Relaxed surfaces of Bi2SnSe (R-3m)

Miller indices refer to the conventional cell with roughly a = 4.3 Å, c = 21.7 Å. A slab's termination, or an adsorbate's site, needn't be the most stable one. Unless it was free, the lattice is the bulk crystal's, which may come from another functional.

A (0001) slab (4 Bi, 2 Se and 2 Sn atoms), relaxed in RPBE with the first 4 atoms held:
8
Lattice="4.4834 0 0 -2.2417 3.8828 0 0 0 27.0496" pbc="T T F"
Sn 2.242 1.294 10.832
Bi 0 0 12.615
Se 0 2.589 14.434
Bi 2.242 1.294 16.254
Se 0 0 7.281
Bi 0 2.589 8.632
Sn 0 0 18.323
Bi 0 2.589 19.889

A (0001) slab with H added as an adsorbate (12 Bi, 1 H, 6 Se and 6 Sn atoms), relaxed in RPBE with the first 18 atoms held:
25
Lattice="0 7.7655 0 -6.7252 3.8828 0 0 0 27.0496" pbc="T T F"
Bi -4.483 2.589 5.91
Bi 0 2.589 5.91
Bi -2.242 6.471 5.91
Sn 0 0 7.476
Sn -2.242 3.883 7.476
Sn -4.483 7.766 7.476
Bi -2.242 1.294 9.546
Bi -4.483 5.177 9.546
Bi 0 5.177 9.546
Se -4.483 2.589 11.365
Se 0 2.589 11.365
Se -2.242 6.471 11.365
Bi 0 0 13.184
Bi -2.242 3.883 13.184
Bi -4.483 7.766 13.184
Sn -2.242 1.294 14.967
Sn -4.483 5.177 14.967
Sn 0 5.177 14.967
Bi -4.258 2.469 17.049
Bi -6.716 6.726 17.049
Bi -2.434 6.36 17.057
Se -0.029 7.749 18.421
Se -2.234 3.887 18.534
Se -4.476 7.77 18.534
H -0.132 7.689 19.908

A (0001) slab with H added as an adsorbate (12 Bi, 1 H, 6 Se and 6 Sn atoms), relaxed in RPBE with the first 18 atoms held:
25
Lattice="0 7.7655 0 -6.7252 3.8828 0 0 0 27.0496" pbc="T T F"
Se 0 0 6.031
Se -2.242 3.883 6.031
Se -4.483 7.766 6.031
Bi -4.483 2.589 7.382
Bi 0 2.589 7.382
Bi -2.242 6.471 7.382
Sn -2.242 1.294 9.582
Sn -4.483 5.177 9.582
Sn 0 5.177 9.582
Bi 0 0 11.365
Bi -2.242 3.883 11.365
Bi -4.483 7.766 11.365
Se -4.483 2.589 13.184
Se 0 2.589 13.184
Se -2.242 6.471 13.184
Bi -2.242 1.294 15.004
Bi -4.483 5.177 15.004
Bi 0 5.177 15.004
Sn -2.39 3.97 17.082
Sn -4.339 7.849 17.083
Sn -6.724 11.477 17.082
Bi 0 2.588 18.393
Bi -4.483 2.589 18.741
Bi -2.241 6.472 18.741
H -6.718 6.475 20.256

A (0001) slab (12 Bi, 6 Se and 6 Sn atoms), relaxed in RPBE with the first 18 atoms held:
24
Lattice="0 7.7655 0 -6.7252 3.8828 0 0 0 27.0496" pbc="T T F"
Bi -4.483 2.589 5.91
Bi 0 2.589 5.91
Bi -2.242 6.471 5.91
Sn 0 0 7.476
Sn -2.242 3.883 7.476
Sn -4.483 7.766 7.476
Bi -2.242 1.294 9.546
Bi -4.483 5.177 9.546
Bi 0 5.177 9.546
Se -4.483 2.589 11.365
Se 0 2.589 11.365
Se -2.242 6.471 11.365
Bi 0 0 13.184
Bi -2.242 3.883 13.184
Bi -4.483 7.766 13.184
Sn -2.242 1.294 14.967
Sn -4.483 5.177 14.967
Sn 0 5.177 14.967
Bi -4.462 2.597 17.163
Bi -6.708 6.486 17.163
Bi -2.225 6.481 17.166
Se -6.721 3.885 18.51
Se -2.235 3.886 18.518
Se -4.477 7.77 18.518

A (10-14) slab (10 Bi, 5 Se and 5 Sn atoms), relaxed in r2SCAN+rVV10 with the first 4 atoms held:
20
Lattice="4.3897 0 0 0 8.6747 0 0 0 26.8297" pbc="T T F"
Se 2.195 2.116 13.415
Bi 0 4.305 13.4
Sn 2.195 6.453 13.415
Bi 0 8.602 13.429
Sn 2.195 2.053 6.871
Se 2.195 6.528 7.335
Bi 0 3.989 7.385
Bi 0 8.358 7.399
Bi 2.195 2.066 9.921
Se 0 0.046 10.133
Bi 2.195 6.301 10.345
Sn 0 4.285 10.4
Sn 0 8.621 16.43
Bi 2.195 6.606 16.484
Se 0 4.186 16.697
Bi 2.195 2.166 16.909
Bi 0 0.243 19.444
Bi 0 4.549 19.431
Se 2.195 6.379 19.494
Sn 2.195 2.179 19.958

A (10-17) slab (14 Bi, 7 Se and 7 Sn atoms), relaxed in r2SCAN+rVV10 with the first 12 atoms held:
28
Lattice="4.3897 0 0 -2.1949 11.3244 0 0 0 30.3922" pbc="T T F"
Se 2.195 1.195 11.956
Bi 2.195 10.418 12.567
Sn 0 8.347 13.138
Bi 2.195 6.276 13.709
Se 0 4.173 14.32
Bi 2.195 2.071 14.93
Sn 0 0 15.501
Bi 0 9.253 16.073
Se 2.195 7.151 16.683
Bi 0 5.049 17.293
Sn 2.195 2.978 17.865
Bi 0 0.907 18.436
Se 0 6.83 7.344
Bi 2.195 5.075 7.824
Sn 0 2.571 8.231
Bi 2.195 0.797 9.13
Se 2.195 9.609 9.728
Bi 0 7.761 10.048
Sn 2.195 5.479 10.777
Bi 0 3.488 11.11
Se 0 10.02 19.414
Bi 2.195 8.067 19.984
Sn 0 5.793 20.267
Bi 2.195 3.848 20.753
Se 0 1.494 21.577
Bi 0 11.069 21.957
Sn 2.195 8.764 22.938
Bi 0 6.789 23.104

A (0001) slab (4 Bi, 2 Se and 2 Sn atoms), relaxed in r2SCAN+rVV10 with the first 4 atoms held:
8
Lattice="4.3897 0 0 -2.1949 3.8016 0 0 0 26.7545" pbc="T T F"
Sn 2.195 1.267 10.75
Bi 0 0 12.485
Se 0 2.534 14.27
Bi 2.195 1.267 16.055
Se 0 0 7.283
Bi 0 2.534 8.65
Sn 0 0 18.045
Bi 0 2.534 19.592

A (1 0 -1 10) slab (14 Bi, 7 Se and 7 Sn atoms), relaxed in r2SCAN+rVV10 with the first 12 atoms held:
28
Lattice="4.3897 0 0 0 14.4961 0 0 0 28.2843" pbc="T T F"
Se 0 5.128 11.824
Sn 2.195 12.376 11.824
Bi 0 10.426 12.725
Bi 2.195 3.153 12.768
Sn 0 1.203 13.67
Se 2.195 8.451 13.67
Bi 0 6.477 14.615
Bi 2.195 13.749 14.571
Sn 2.195 4.526 15.516
Se 0 11.774 15.516
Bi 0 2.576 16.417
Bi 2.195 9.8 16.461
Bi 0 7.701 7.274
Sn 2.195 5.888 8.043
Bi 2.195 11.024 9.172
Bi 0 3.786 9.289
Se 2.195 2.066 9.789
Sn 0 9.15 9.891
Bi 2.195 6.993 10.891
Bi 0 14.293 11.047
Se 2.195 0.678 17.062
Sn 0 7.91 17.262
Bi 0 12.745 18.227
Bi 2.195 5.601 18.413
Se 0 3.876 19.023
Sn 2.195 11.045 19.236
Bi 0 8.663 20.156
Se 2.195 7.012 20.906
